Relaxed surfaces of ThTl3 (Pm-3m)

Miller indices refer to the conventional cell with roughly a = 4.8 Å. A slab's termination, or an adsorbate's site, needn't be the most stable one. Unless it was free, the lattice is the bulk crystal's, which may come from another functional.

A (111) slab (6 Th and 18 Tl atoms), relaxed in r2SCAN:
24
Lattice="6.7956 0 0 3.3978 5.8851 0 0 0 29.4914" pbc="T T F"
Tl 3.398 0.022 7.602
Tl 1.718 2.931 7.602
Tl 5.077 2.931 7.602
Th 0 0 8.016
Tl 1.754 1.013 10.545
Tl 5.041 1.013 10.545
Tl 3.398 3.859 10.545
Th 6.796 3.923 10.672
Th 3.398 1.962 13.391
Tl 6.796 1.959 13.351
Tl 5.094 4.906 13.351
Tl 8.497 4.906 13.351
Th 0 0 16.101
Tl 3.398 0.003 16.14
Tl 1.701 2.941 16.14
Tl 5.094 2.941 16.14
Th 6.796 3.923 18.82
Tl 1.643 0.949 18.947
Tl 5.152 0.949 18.947
Tl 3.398 3.988 18.947
Th 3.398 1.962 21.476
Tl 6.796 1.939 21.889
Tl 5.077 4.915 21.889
Tl 8.514 4.915 21.889

A (100) slab (3 Th and 9 Tl atoms), relaxed in r2SCAN with the first 4 atoms held:
12
Lattice="4.8052 0 0 0 4.8052 0 0 0 27.633" pbc="T T F"
Th 0 0 12.615
Tl 2.403 2.403 12.615
Tl 2.403 0 15.018
Tl 0 2.403 15.018
Tl 2.403 2.403 7.557
Th 0 0 7.997
Tl 2.403 0 10.187
Tl 0 2.403 10.187
Th 0 0 17.292
Tl 2.403 2.403 17.632
Tl 2.403 0 20.007
Tl 0 2.403 20.007

A (211) slab (14 Th and 42 Tl atoms), relaxed in r2SCAN:
56
Lattice="6.7956 0 0 0 16.6457 0 0 0 29.352" pbc="T T F"
Tl 1.674 0.059 7.852
Tl 5.122 0.059 7.852
Tl 3.398 2.852 8.655
Tl 3.398 11.097 8.789
Th 0 2.761 9.019
Th 0 11.13 9.118
Tl 1.732 13.888 9.514
Tl 5.063 13.888 9.514
Tl 1.738 5.586 9.559
Tl 5.058 5.586 9.559
Tl 0 8.196 10.52
Th 3.398 8.315 10.826
Tl 0 16.545 10.754
Th 3.398 16.613 10.896
Tl 1.738 2.805 11.724
Tl 5.058 2.805 11.724
Tl 1.736 11.113 11.764
Tl 5.059 11.113 11.764
Tl 3.398 5.538 12.614
Tl 3.398 13.849 12.665
Th 0 5.552 12.772
Th 0 13.854 12.777
Tl 1.68 8.341 13.649
Tl 5.116 8.341 13.649
Tl 1.703 -0.001 13.728
Tl 5.093 -0.001 13.728
Tl 0 2.774 14.676
Th 3.398 2.774 14.676
Tl 0 11.097 14.676
Th 3.398 11.097 14.676
Tl 1.703 5.55 15.624
Tl 5.093 5.55 15.624
Tl 1.68 13.853 15.703
Tl 5.116 13.853 15.703
Th 0 8.34 16.575
Th 0 16.643 16.58
Tl 3.398 0.01 16.738
Tl 3.398 8.345 16.687
Tl 1.738 2.744 17.628
Tl 5.058 2.744 17.628
Tl 1.736 11.081 17.588
Tl 5.059 11.081 17.588
Th 3.398 5.582 18.456
Th 3.398 13.879 18.526
Tl 0 5.649 18.598
Tl 0 13.998 18.832
Tl 1.732 8.306 19.838
Tl 5.063 8.306 19.838
Tl 1.738 16.608 19.793
Tl 5.058 16.608 19.793
Th 0 11.064 20.234
Th 0 2.788 20.333
Tl 3.398 11.097 20.563
Tl 3.398 2.696 20.697
Tl 1.674 5.49 21.5
Tl 5.122 5.49 21.5

A (110) slab (10 Th and 30 Tl atoms), relaxed in r2SCAN:
40
Lattice="6.7956 0 0 0 9.6104 0 0 0 32.609" pbc="T T F"
Tl 1.705 7.208 7.887
Tl 5.091 7.208 7.887
Tl 3.398 0.04 9.177
Tl 3.398 4.765 9.177
Th 0 4.856 9.727
Th 0 9.56 9.727
Tl 1.757 2.403 11.041
Tl 5.038 2.403 11.041
Tl 1.791 7.208 11.196
Tl 5.004 7.208 11.196
Tl 0 0 12.941
Th 3.398 0.028 12.929
Tl 0 4.805 12.941
Th 3.398 4.778 12.929
Tl 1.693 2.403 14.58
Tl 5.103 2.403 14.58
Tl 1.707 7.208 14.609
Tl 5.088 7.208 14.609
Th 0 0 16.304
Tl 3.398 0 16.304
Th 0 4.805 16.304
Tl 3.398 4.805 16.304
Tl 1.707 2.403 18
Tl 5.088 2.403 18
Tl 1.693 7.208 18.029
Tl 5.103 7.208 18.029
Tl 0 0 19.668
Tl 0 4.806 19.668
Th 3.398 4.833 19.68
Th 3.398 9.583 19.68
Tl 1.791 2.403 21.413
Tl 5.004 2.403 21.413
Tl 1.757 7.208 21.568
Tl 5.038 7.208 21.568
Th 0 0.051 22.882
Th 0 4.754 22.882
Tl 3.398 4.846 23.432
Tl 3.398 9.57 23.432
Tl 1.705 2.403 24.722
Tl 5.091 2.403 24.722
